Relaxed structures from a DFT study of interstitial H at the coincidence interface of Al-terminated θ-CuAl2(001) with Ti(0001)

They can include metastable forms and reference structures, such as a clean host or a free molecule. Learned potentials proposed many of the starting structures, and made any amorphous part.

A slab (Al60Cu30HTi60, net moment 2.8 μB), relaxed in r2SCAN with the first 33 atoms held:
151
Lattice="6.0007 6.0007 0 -12.0015 6.0007 0 0 0 32.61" pbc="T T F"
Ti -7.492 8.605 13.248
Ti 0.922 6.165 13.272
Ti -0.301 1.353 13.446
Ti -3.84 4.972 13.382
Ti 3.599 5.186 13.503
Ti -0.138 8.637 13.491
Ti -2.746 9.723 13.536
Ti -0.957 4.064 13.693
Ti -9.323 6.45 13.74
Ti -4.796 7.582 13.754
Ti 1.766 3.114 14.02
Ti -6.548 5.341 14.112
Ti -2.065 6.854 14.126
Ti -3.009 1.9 14.181
Ti -5.499 10.45 14.173
Cu -2.578 4.207 15.581
Cu 0.561 7.338 15.555
Cu -8.02 9.751 15.587
Al -4.906 3.702 15.719
Cu -11.01 6.674 15.705
Al -6.831 7.6 15.739
Al 1.985 5.353 15.826
Al -0.518 2.738 15.978
Al -9.131 5.097 15.972
Al 4.624 6.164 15.962
Al -4.099 6.186 16.127
Cu -3.94 8.69 16.074
Al -1.425 8.85 16.081
Al -0.828 5.589 16.41
Cu -6.556 5.29 16.787
Al -9.556 8.259 16.788
Al -5.887 10.033 16.922
Al -3.26 1.994 16.977
H -7.155 10.231 5.679
Ti -5.917 9.057 6.639
Ti 1.329 1.815 6.694
Ti -4.138 3.517 6.706
Ti -7.099 4.239 6.669
Ti 0.639 4.665 6.704
Ti -2.304 5.392 6.69
Ti 5.411 5.853 6.679
Ti 2.462 6.686 6.665
Ti -7.79 7.111 6.75
Ti -2.987 8.285 6.744
Ti -1.363 2.514 6.981
Ti 3.489 3.741 6.993
Ti -9.736 4.906 7.058
Ti -4.959 6.127 7.099
Ti -0.188 7.317 7.102
Ti -5.811 3.278 8.902
Ti 1.544 3.362 8.934
Ti -1.031 4.42 8.907
Ti 3.77 5.654 8.854
Ti -9.438 6.82 8.941
Ti -4.638 8.061 8.936
Ti -3.265 2.203 8.967
Ti -6.877 5.778 8.978
Ti -2.121 6.955 8.98
Ti -5.667 10.601 8.958
Ti -0.125 1.282 9.209
Ti 1.11 6.032 9.178
Ti -7.289 8.453 9.237
Ti -2.497 9.646 9.229
Ti -3.699 4.852 9.315
Ti -0.307 7.482 10.999
Ti 3.289 3.898 11.068
Ti -5.105 6.313 11.22
Ti -1.518 2.686 11.251
Ti -9.896 5.057 11.251
Ti -6.735 4.163 11.44
Ti 2.897 6.583 11.364
Ti 1.712 1.717 11.47
Ti -4.198 3.036 11.523
Ti 0.664 4.225 11.453
Ti -1.845 5.359 11.463
Ti 5.442 5.46 11.493
Ti -7.75 6.639 11.473
Ti -5.475 8.98 11.455
Ti -2.95 7.861 11.587
Cu 3.398 4.488 17.821
Cu -5.543 7.425 17.824
Cu 0.266 1.408 17.89
Cu -2.716 4.455 17.905
Cu 0.332 7.377 17.901
Cu -2.448 10.141 17.983
Al -9.605 6.313 18.861
Al -7.692 8.318 18.951
Al -1.661 2.409 19.135
Al -4.707 3.425 19.104
Al 1.291 3.476 19.062
Al -3.662 6.418 19.105
Al 2.391 6.408 19.146
Al -4.552 9.359 19.105
Al -6.598 5.391 19.228
Al -0.645 5.373 19.163
Al -1.685 8.232 19.22
Al -6.547 11.336 19.164
Cu 3.378 4.375 20.234
Cu 0.384 1.389 20.256
Cu -8.647 4.409 20.325
Cu -2.674 4.399 20.296
Cu -5.668 7.442 20.277
Cu 0.376 7.394 20.309
Al -9.617 8.375 21.445
Al -3.599 2.358 21.491
Al -6.601 3.445 21.512
Al -0.606 3.459 21.48
Al 1.302 5.345 21.485
Al -10.675 5.37 21.466
Al -4.714 5.376 21.483
Al -1.693 6.448 21.504
Al 4.311 6.445 21.463
Al -7.715 6.472 21.502
Al -3.605 8.348 21.523
Al -6.612 9.448 21.462
Cu 0.347 1.404 22.658
Cu -8.653 4.406 22.708
Cu -2.663 4.415 22.687
Cu 3.351 4.413 22.66
Cu -5.66 7.416 22.694
Cu 0.354 7.404 22.711
Al -1.71 2.351 23.832
Al 1.305 3.451 23.832
Al -7.713 8.369 23.85
Al -6.6 11.353 23.832
Al -4.712 3.466 23.863
Al -6.604 5.37 23.869
Al -0.597 5.351 23.86
Al -9.604 6.466 23.851
Al -3.601 6.474 23.857
Al 2.403 6.452 23.854
Al -1.698 8.359 23.884
Al -4.709 9.466 23.868
Cu 0.347 1.405 25.114
Cu -2.656 4.409 25.133
Cu 3.345 4.41 25.131
Cu -8.657 4.411 25.166
Cu -5.662 7.423 25.155
Cu 0.354 7.406 25.168
Al -3.547 2.317 26.078
Al -6.552 3.514 26.101
Al -0.584 3.47 26.078
Al 1.256 5.298 26.08
Al -4.722 5.353 26.1
Al -7.755 6.513 26.092
Al -1.733 6.477 26.104
Al 4.283 6.48 26.08
Al -9.598 8.347 26.1
Al -3.569 8.315 26.1
Al -6.583 9.51 26.092
Al -4.741 11.337 26.091

A slab (Al60Cu30Ti60, net moment 8.8 μB), relaxed in r2SCAN with the first 33 atoms held:
150
Lattice="6.0007 6.0007 0 -12.0015 6.0007 0 0 0 32.61" pbc="T T F"
Ti -7.492 8.605 13.248
Ti 0.922 6.165 13.272
Ti -0.301 1.353 13.446
Ti -3.84 4.972 13.382
Ti 3.599 5.186 13.503
Ti -0.138 8.637 13.491
Ti -2.746 9.723 13.536
Ti -0.957 4.064 13.693
Ti -9.323 6.45 13.74
Ti -4.796 7.582 13.754
Ti 1.766 3.114 14.02
Ti -6.548 5.341 14.112
Ti -2.065 6.854 14.126
Ti -3.009 1.9 14.181
Ti -5.499 10.45 14.173
Cu -2.578 4.207 15.581
Cu 0.561 7.338 15.555
Cu -8.02 9.751 15.587
Al -4.906 3.702 15.719
Cu -11.01 6.674 15.705
Al -6.831 7.6 15.739
Al 1.985 5.353 15.826
Al -0.518 2.738 15.978
Al -9.131 5.097 15.972
Al 4.624 6.164 15.962
Al -4.099 6.186 16.127
Cu -3.94 8.69 16.074
Al -1.425 8.85 16.081
Al -0.828 5.589 16.41
Cu -6.556 5.29 16.787
Al -9.556 8.259 16.788
Al -5.887 10.033 16.922
Al -3.26 1.994 16.977
Ti 1.294 1.806 6.696
Ti -4.162 3.511 6.73
Ti -7.102 4.206 6.66
Ti 0.617 4.686 6.698
Ti -2.293 5.413 6.681
Ti 5.402 5.88 6.697
Ti 2.473 6.68 6.657
Ti -7.842 7.079 6.713
Ti -3.008 8.283 6.718
Ti -5.909 9.007 6.718
Ti -1.351 2.502 7.008
Ti -9.781 4.932 6.988
Ti -4.941 6.134 7.023
Ti 3.434 3.727 7.093
Ti -0.17 7.314 7.079
Ti -5.821 3.264 8.904
Ti 1.516 3.347 8.945
Ti -1.039 4.422 8.908
Ti 3.781 5.662 8.878
Ti -6.847 5.793 8.931
Ti -9.439 6.814 8.94
Ti -4.634 8.031 8.945
Ti -3.261 2.205 8.965
Ti -2.094 6.977 8.962
Ti -5.667 10.597 8.96
Ti 1.119 6.027 9.174
Ti -7.286 8.445 9.248
Ti -2.518 9.68 9.169
Ti -0.124 1.271 9.253
Ti -3.708 4.872 9.28
Ti -0.302 7.472 11.009
Ti 3.28 3.9 11.057
Ti -5.106 6.3 11.238
Ti -1.525 2.69 11.263
Ti -9.899 5.049 11.256
Ti -6.752 4.155 11.423
Ti 2.896 6.589 11.371
Ti -4.205 3.047 11.512
Ti 0.66 4.222 11.46
Ti -1.857 5.363 11.454
Ti 5.442 5.447 11.505
Ti -7.751 6.634 11.459
Ti -10.282 7.714 11.478
Ti -5.476 8.972 11.461
Ti -2.951 7.874 11.571
Cu 3.398 4.487 17.821
Cu -5.543 7.425 17.824
Cu 0.265 1.408 17.89
Cu -2.717 4.455 17.905
Cu 0.333 7.375 17.901
Cu -2.449 10.14 17.982
Al -9.605 6.312 18.86
Al -7.692 8.317 18.951
Al -1.661 2.409 19.135
Al -4.708 3.424 19.105
Al 1.291 3.475 19.062
Al -3.662 6.418 19.105
Al 2.391 6.407 19.147
Al -4.552 9.359 19.106
Al -6.599 5.391 19.228
Al -0.646 5.372 19.163
Al -1.685 8.231 19.221
Al -6.548 11.336 19.164
Cu 3.377 4.374 20.234
Cu 0.384 1.388 20.256
Cu -8.648 4.409 20.325
Cu -2.674 4.399 20.296
Cu -5.669 7.441 20.278
Cu 0.376 7.393 20.309
Al -9.617 8.374 21.445
Al -3.599 2.357 21.491
Al -6.601 3.445 21.512
Al -0.607 3.458 21.48
Al 1.302 5.344 21.485
Al -10.675 5.369 21.466
Al -4.714 5.375 21.483
Al -1.693 6.447 21.504
Al 4.311 6.444 21.463
Al -7.715 6.471 21.502
Al -3.605 8.347 21.523
Al -6.612 9.447 21.463
Cu 0.347 1.403 22.657
Cu -8.653 4.405 22.709
Cu -2.663 4.414 22.687
Cu 3.351 4.412 22.66
Cu -5.66 7.415 22.694
Cu 0.354 7.403 22.711
Al -1.71 2.35 23.833
Al 1.305 3.45 23.832
Al -7.713 8.368 23.85
Al -6.6 11.352 23.832
Al -4.712 3.465 23.863
Al -0.597 5.35 23.859
Al -6.604 5.369 23.869
Al -9.604 6.465 23.851
Al -3.6 6.473 23.857
Al 2.403 6.451 23.853
Al -1.697 8.358 23.884
Al -4.709 9.466 23.869
Cu 0.347 1.404 25.114
Cu -2.656 4.408 25.133
Cu 3.345 4.409 25.131
Cu -8.657 4.41 25.167
Cu -5.662 7.422 25.156
Cu 0.354 7.405 25.167
Al -3.547 2.315 26.078
Al -6.551 3.513 26.1
Al -0.584 3.47 26.078
Al 1.256 5.297 26.08
Al -4.722 5.352 26.1
Al -7.755 6.512 26.092
Al -1.732 6.474 26.105
Al 4.283 6.478 26.08
Al -9.598 8.346 26.1
Al -3.567 8.312 26.099
Al -6.583 9.51 26.092
Al -4.741 11.337 26.091

A slab (Al60Cu30HTi60, net moment 13.7 μB), relaxed in r2SCAN with the first 33 atoms held:
151
Lattice="6.0007 6.0007 0 -12.0015 6.0007 0 0 0 32.61" pbc="T T F"
Ti -7.492 8.605 13.248
Ti 0.922 6.165 13.272
Ti -0.301 1.353 13.446
Ti -3.84 4.972 13.382
Ti 3.599 5.186 13.503
Ti -0.138 8.637 13.491
Ti -2.746 9.723 13.536
Ti -0.957 4.064 13.693
Ti -9.323 6.45 13.74
Ti -4.796 7.582 13.754
Ti 1.766 3.114 14.02
Ti -6.548 5.341 14.112
Ti -2.065 6.854 14.126
Ti -3.009 1.9 14.181
Ti -5.499 10.45 14.173
Cu -2.578 4.207 15.581
Cu 0.561 7.338 15.555
Cu -8.02 9.751 15.587
Al -4.906 3.702 15.719
Cu -11.01 6.674 15.705
Al -6.831 7.6 15.739
Al 1.985 5.353 15.826
Al -0.518 2.738 15.978
Al -9.131 5.097 15.972
Al 4.624 6.164 15.962
Al -4.099 6.186 16.127
Cu -3.94 8.69 16.074
Al -1.425 8.85 16.081
Al -0.828 5.589 16.41
Cu -6.556 5.29 16.787
Al -9.556 8.259 16.788
Al -5.887 10.033 16.922
Al -3.26 1.994 16.977
H -7.117 10.168 5.67
Ti 1.287 1.765 6.707
Ti -4.213 3.477 6.73
Ti -7.12 4.219 6.689
Ti 0.592 4.641 6.703
Ti -2.315 5.388 6.728
Ti 5.4 5.812 6.685
Ti 2.492 6.605 6.677
Ti -7.824 7.071 6.739
Ti -3.013 8.261 6.742
Ti -5.903 9.006 6.691
Ti 3.459 3.718 6.923
Ti -1.377 2.5 6.957
Ti -9.767 4.903 6.96
Ti -4.955 6.114 6.992
Ti -0.183 7.305 7.016
Ti -3.262 2.196 8.942
Ti -5.855 3.231 8.898
Ti 1.557 3.349 8.91
Ti -1.05 4.386 8.916
Ti 3.763 5.604 8.868
Ti -6.838 5.792 8.945
Ti -9.455 6.765 8.927
Ti -4.66 7.996 8.937
Ti -2.09 6.974 8.963
Ti -5.627 10.598 8.95
Ti -0.163 1.291 9.204
Ti 1.087 6.032 9.16
Ti -7.329 8.476 9.207
Ti -2.559 9.689 9.189
Ti -3.739 4.869 9.271
Ti -0.316 7.459 11.028
Ti 3.27 3.88 11.097
Ti -1.54 2.67 11.283
Ti -9.913 5.039 11.31
Ti -5.115 6.288 11.261
Ti -6.773 4.153 11.419
Ti 0.645 4.221 11.438
Ti -1.875 5.349 11.447
Ti -7.763 6.647 11.447
Ti 2.871 6.575 11.351
Ti -5.505 8.965 11.438
Ti 1.689 1.705 11.456
Ti -4.219 3.045 11.498
Ti 5.425 5.462 11.479
Ti -2.967 7.868 11.567
Cu 3.397 4.488 17.821
Cu -5.543 7.425 17.824
Cu 0.265 1.408 17.89
Cu -2.719 4.457 17.904
Cu 0.333 7.375 17.902
Cu -2.449 10.141 17.983
Al -9.604 6.313 18.861
Al -7.692 8.319 18.95
Al -1.66 2.411 19.134
Al -4.708 3.424 19.105
Al 1.29 3.476 19.062
Al -3.661 6.42 19.106
Al 2.392 6.409 19.148
Al -4.552 9.36 19.105
Al -6.598 5.391 19.228
Al -0.647 5.373 19.163
Al -1.684 8.232 19.22
Al -6.548 11.336 19.163
Cu 3.377 4.375 20.234
Cu 0.383 1.389 20.255
Cu -8.648 4.409 20.324
Cu -2.675 4.399 20.296
Cu -5.669 7.442 20.277
Cu 0.376 7.393 20.309
Al -9.618 8.375 21.444
Al -3.599 2.358 21.491
Al -6.601 3.445 21.512
Al -0.607 3.459 21.48
Al 1.302 5.345 21.485
Al -10.675 5.37 21.465
Al -4.714 5.376 21.483
Al -1.693 6.447 21.504
Al 4.311 6.445 21.463
Al -7.715 6.472 21.501
Al -3.605 8.347 21.523
Al -6.612 9.448 21.462
Cu 0.346 1.404 22.657
Cu -8.654 4.406 22.708
Cu -2.664 4.415 22.687
Cu 3.35 4.413 22.659
Cu -5.66 7.416 22.694
Cu 0.354 7.403 22.711
Al -1.711 2.351 23.832
Al 1.305 3.451 23.831
Al -7.713 8.369 23.85
Al -6.601 11.353 23.832
Al -4.713 3.466 23.863
Al -6.604 5.37 23.868
Al -0.597 5.35 23.86
Al -9.605 6.466 23.85
Al -3.601 6.474 23.857
Al 2.403 6.452 23.853
Al -1.698 8.359 23.883
Al -4.71 9.467 23.867
Cu 0.347 1.405 25.113
Cu -2.656 4.409 25.134
Cu 3.344 4.41 25.131
Cu -8.657 4.411 25.166
Cu -5.663 7.423 25.155
Cu 0.353 7.406 25.167
Al -3.547 2.316 26.078
Al -6.552 3.513 26.1
Al -0.584 3.47 26.078
Al 1.256 5.297 26.08
Al -4.723 5.353 26.099
Al -7.756 6.513 26.091
Al -1.733 6.477 26.104
Al 4.283 6.479 26.08
Al -9.599 8.346 26.1
Al -3.57 8.315 26.099
Al -6.582 9.511 26.092
Al -4.741 11.339 26.091

A slab (Al60Cu30HTi60, net moment 14.6 μB), relaxed in r2SCAN with the first 33 atoms held:
151
Lattice="6.0007 6.0007 0 -12.0015 6.0007 0 0 0 32.61" pbc="T T F"
Ti -7.492 8.605 13.248
Ti 0.922 6.165 13.272
Ti -0.301 1.353 13.446
Ti -3.84 4.972 13.382
Ti 3.599 5.186 13.503
Ti -0.138 8.637 13.491
Ti -2.746 9.723 13.536
Ti -0.957 4.064 13.693
Ti -9.323 6.45 13.74
Ti -4.796 7.582 13.754
Ti 1.766 3.114 14.02
Ti -6.548 5.341 14.112
Ti -2.065 6.854 14.126
Ti -3.009 1.9 14.181
Ti -5.499 10.45 14.173
Cu -2.578 4.207 15.581
Cu 0.561 7.338 15.555
Cu -8.02 9.751 15.587
Al -4.906 3.702 15.719
Cu -11.01 6.674 15.705
Al -6.831 7.6 15.739
Al 1.985 5.353 15.826
Al -0.518 2.738 15.978
Al -9.131 5.097 15.972
Al 4.624 6.164 15.962
Al -4.099 6.186 16.127
Cu -3.94 8.69 16.074
Al -1.425 8.85 16.081
Al -0.828 5.589 16.41
Cu -6.556 5.29 16.787
Al -9.556 8.259 16.788
Al -5.887 10.033 16.922
Al -3.26 1.994 16.977
Ti 1.291 1.767 6.704
Ti -4.209 3.48 6.729
Ti -7.113 4.212 6.684
Ti 0.59 4.648 6.698
Ti -2.312 5.388 6.724
Ti 5.414 5.863 6.711
Ti 2.498 6.612 6.668
Ti -7.818 7.066 6.73
Ti -3.01 8.261 6.73
Ti -5.901 8.995 6.726
Ti -9.769 4.908 6.949
Ti -1.366 2.507 6.962
Ti 3.437 3.704 6.992
Ti -4.954 6.113 6.997
Ti -0.178 7.306 7.014
Ti -3.257 2.198 8.94
Ti -5.85 3.234 8.898
Ti 1.544 3.351 8.918
Ti -1.047 4.394 8.917
Ti 3.776 5.62 8.873
Ti -6.839 5.789 8.943
Ti -9.45 6.775 8.925
Ti -4.647 7.999 8.943
Ti -2.086 6.978 8.958
Ti -5.63 10.601 8.953
Ti -0.152 1.293 9.224
Ti 1.098 6.032 9.156
Ti -7.314 8.463 9.223
Ti -2.554 9.69 9.178
Ti -3.732 4.869 9.272
Ti -0.311 7.459 11.024
Ti 3.271 3.888 11.082
Ti -1.538 2.676 11.282
Ti -9.908 5.042 11.299
Ti -5.113 6.29 11.256
Ti -6.77 4.152 11.42
Ti 0.648 4.223 11.443
Ti -1.873 5.354 11.448
Ti 2.878 6.578 11.353
Ti -5.497 8.968 11.446
Ti 1.698 1.708 11.462
Ti -4.217 3.046 11.498
Ti 5.43 5.458 11.487
Ti -7.76 6.644 11.452
Ti -2.962 7.872 11.566
Cu 3.396 4.485 17.823
Cu -5.546 7.429 17.827
Cu 0.261 1.406 17.884
Cu -2.727 4.46 17.898
Cu 0.328 7.381 17.903
Cu -2.448 10.14 17.986
Al -9.61 6.309 18.861
Al -7.696 8.319 18.963
Al -1.665 2.409 19.136
Al -4.713 3.427 19.107
Al 1.293 3.474 19.063
Al -3.665 6.422 19.107
Al 2.386 6.407 19.145
Al -4.55 9.36 19.109
Al -6.605 5.402 19.231
Al -0.652 5.379 19.161
Al -1.684 8.235 19.232
Al -6.55 11.335 19.165
Cu 0.385 1.386 20.245
Cu 3.376 4.379 20.244
Cu -8.646 4.41 20.332
Cu -2.681 4.402 20.284
Cu -5.671 7.448 20.286
Cu 0.376 7.395 20.318
Al -9.618 8.376 21.448
Al -3.595 2.357 21.492
Al -6.599 3.445 21.528
Al -0.612 3.459 21.479
Al -10.674 5.372 21.473
Al -4.717 5.38 21.489
Al 1.307 5.353 21.499
Al -1.696 6.45 21.506
Al -7.712 6.473 21.518
Al 4.309 6.452 21.467
Al -3.608 8.355 21.538
Al -6.615 9.454 21.479
Cu 0.346 1.407 22.644
Cu -8.648 4.409 22.722
Cu -2.663 4.417 22.672
Cu 3.349 4.427 22.677
Cu -5.659 7.424 22.709
Cu 0.366 7.405 22.726
Al -1.708 2.355 23.845
Al 1.307 3.467 23.808
Al -0.577 5.354 23.833
Al -9.608 6.48 23.847
Al -6.601 11.369 23.831
Al -4.696 3.469 23.86
Al -6.598 5.38 23.888
Al 2.377 6.43 23.935
Al -3.59 6.473 23.853
Al -7.718 8.386 23.868
Al -1.68 8.357 23.902
Al -4.703 9.475 23.889
Cu 0.344 1.433 25.1
Cu -2.626 4.41 25.116
Cu -8.65 4.409 25.187
Cu 3.331 4.43 25.151
Cu -5.665 7.432 25.177
Cu 0.375 7.399 25.184
Al -0.427 3.624 26.014
Al -3.522 2.345 26.085
Al 2.354 2.403 26.13
Al -6.517 3.527 26.105
Al -10.733 5.378 26.104
Al -4.677 5.364 26.114
Al -1.672 6.43 26.133
Al 4.308 6.497 26.091
Al -7.803 6.553 26.086
Al -3.528 8.269 26.095
Al -6.575 9.546 26.098
Al 1.462 5.51 26.522
H 1.755 5.775 28.072

A slab (Al60Cu30HTi60, net moment 13.7 μB), relaxed in r2SCAN with the first 33 atoms held:
151
Lattice="6.0007 6.0007 0 -12.0015 6.0007 0 0 0 32.61" pbc="T T F"
Ti -7.492 8.605 13.248
Ti 0.922 6.165 13.272
Ti -0.301 1.353 13.446
Ti -3.84 4.972 13.382
Ti 3.599 5.186 13.503
Ti -0.138 8.637 13.491
Ti -2.746 9.723 13.536
Ti -0.957 4.064 13.693
Ti -9.323 6.45 13.74
Ti -4.796 7.582 13.754
Ti 1.766 3.114 14.02
Ti -6.548 5.341 14.112
Ti -2.065 6.854 14.126
Ti -3.009 1.9 14.181
Ti -5.499 10.45 14.173
Cu -2.578 4.207 15.581
Cu 0.561 7.338 15.555
Cu -8.02 9.751 15.587
Al -4.906 3.702 15.719
Cu -11.01 6.674 15.705
Al -6.831 7.6 15.739
Al 1.985 5.353 15.826
Al -0.518 2.738 15.978
Al -9.131 5.097 15.972
Al 4.624 6.164 15.962
Al -4.099 6.186 16.127
Cu -3.94 8.69 16.074
Al -1.425 8.85 16.081
Al -0.828 5.589 16.41
Cu -6.556 5.29 16.787
Al -9.556 8.259 16.788
Al -5.887 10.033 16.922
Al -3.26 1.994 16.977
H -1.723 7.044 5.697
Ti 1.294 1.779 6.703
Ti -4.206 3.476 6.72
Ti -7.116 4.251 6.678
Ti 0.624 4.651 6.704
Ti -2.304 5.461 6.715
Ti 5.42 5.866 6.71
Ti 2.483 6.649 6.662
Ti -7.797 7.076 6.732
Ti -2.927 8.227 6.721
Ti -5.879 9.011 6.714
Ti -9.774 4.895 6.943
Ti -1.381 2.51 6.967
Ti 3.435 3.698 6.994
Ti -4.961 6.101 7.025
Ti -0.249 7.271 6.964
Ti -3.263 2.195 8.948
Ti -5.862 3.218 8.868
Ti 1.543 3.346 8.928
Ti -1.05 4.4 8.903
Ti 3.764 5.622 8.858
Ti -9.445 6.772 8.913
Ti -4.641 8.006 8.928
Ti -6.843 5.781 8.961
Ti -2.094 6.965 9.014
Ti -5.63 10.598 8.954
Ti -0.154 1.291 9.219
Ti 1.09 6.036 9.155
Ti -7.305 8.458 9.218
Ti -2.556 9.681 9.184
Ti -3.735 4.848 9.281
Ti -0.303 7.462 11.033
Ti 3.279 3.886 11.078
Ti -5.105 6.295 11.247
Ti -1.535 2.674 11.276
Ti -9.905 5.044 11.294
Ti 2.879 6.573 11.35
Ti -6.765 4.15 11.415
Ti 0.651 4.221 11.444
Ti -1.872 5.349 11.449
Ti -5.494 8.969 11.441
Ti 1.699 1.707 11.458
Ti -4.214 3.04 11.505
Ti 5.432 5.458 11.488
Ti -7.758 6.642 11.454
Ti -2.959 7.873 11.58
Cu 3.397 4.487 17.821
Cu -5.543 7.425 17.824
Cu 0.266 1.408 17.89
Cu -2.716 4.455 17.905
Cu 0.333 7.376 17.901
Cu -2.449 10.141 17.982
Al -9.605 6.312 18.86
Al -7.692 8.318 18.95
Al -1.661 2.409 19.135
Al -4.707 3.424 19.105
Al 1.291 3.475 19.062
Al -3.661 6.418 19.105
Al 2.391 6.408 19.147
Al -4.552 9.359 19.105
Al -6.598 5.391 19.227
Al -0.645 5.373 19.163
Al -1.685 8.232 19.22
Al -6.548 11.336 19.164
Cu 3.377 4.374 20.234
Cu 0.384 1.389 20.255
Cu -8.647 4.409 20.324
Cu -2.674 4.399 20.296
Cu -5.668 7.442 20.277
Cu 0.376 7.394 20.309
Al -9.617 8.375 21.445
Al -3.599 2.357 21.491
Al -6.601 3.445 21.512
Al -0.607 3.459 21.48
Al 1.302 5.345 21.485
Al -10.675 5.37 21.466
Al -4.714 5.375 21.483
Al -1.693 6.447 21.504
Al 4.311 6.445 21.463
Al -7.715 6.472 21.501
Al -3.605 8.347 21.523
Al -6.612 9.447 21.462
Cu 0.347 1.404 22.657
Cu -8.653 4.405 22.708
Cu -2.663 4.414 22.687
Cu 3.351 4.413 22.659
Cu -5.66 7.416 22.694
Cu 0.354 7.403 22.711
Al -1.71 2.351 23.832
Al 1.305 3.451 23.832
Al -7.713 8.368 23.849
Al -6.6 11.352 23.832
Al -4.712 3.465 23.863
Al -6.604 5.369 23.868
Al -0.597 5.35 23.86
Al -9.604 6.466 23.851
Al -3.601 6.474 23.857
Al 2.403 6.452 23.853
Al -1.698 8.359 23.883
Al -4.709 9.466 23.867
Cu 0.347 1.405 25.114
Cu -2.656 4.409 25.133
Cu 3.345 4.41 25.131
Cu -8.657 4.41 25.166
Cu -5.662 7.422 25.154
Cu 0.354 7.406 25.167
Al -3.547 2.316 26.078
Al -6.552 3.513 26.1
Al -0.584 3.47 26.078
Al 1.256 5.297 26.08
Al -4.723 5.352 26.099
Al -7.755 6.512 26.091
Al -1.733 6.476 26.104
Al 4.283 6.479 26.079
Al -9.598 8.346 26.1
Al -3.569 8.315 26.099
Al -6.583 9.509 26.092
Al -4.742 11.337 26.091
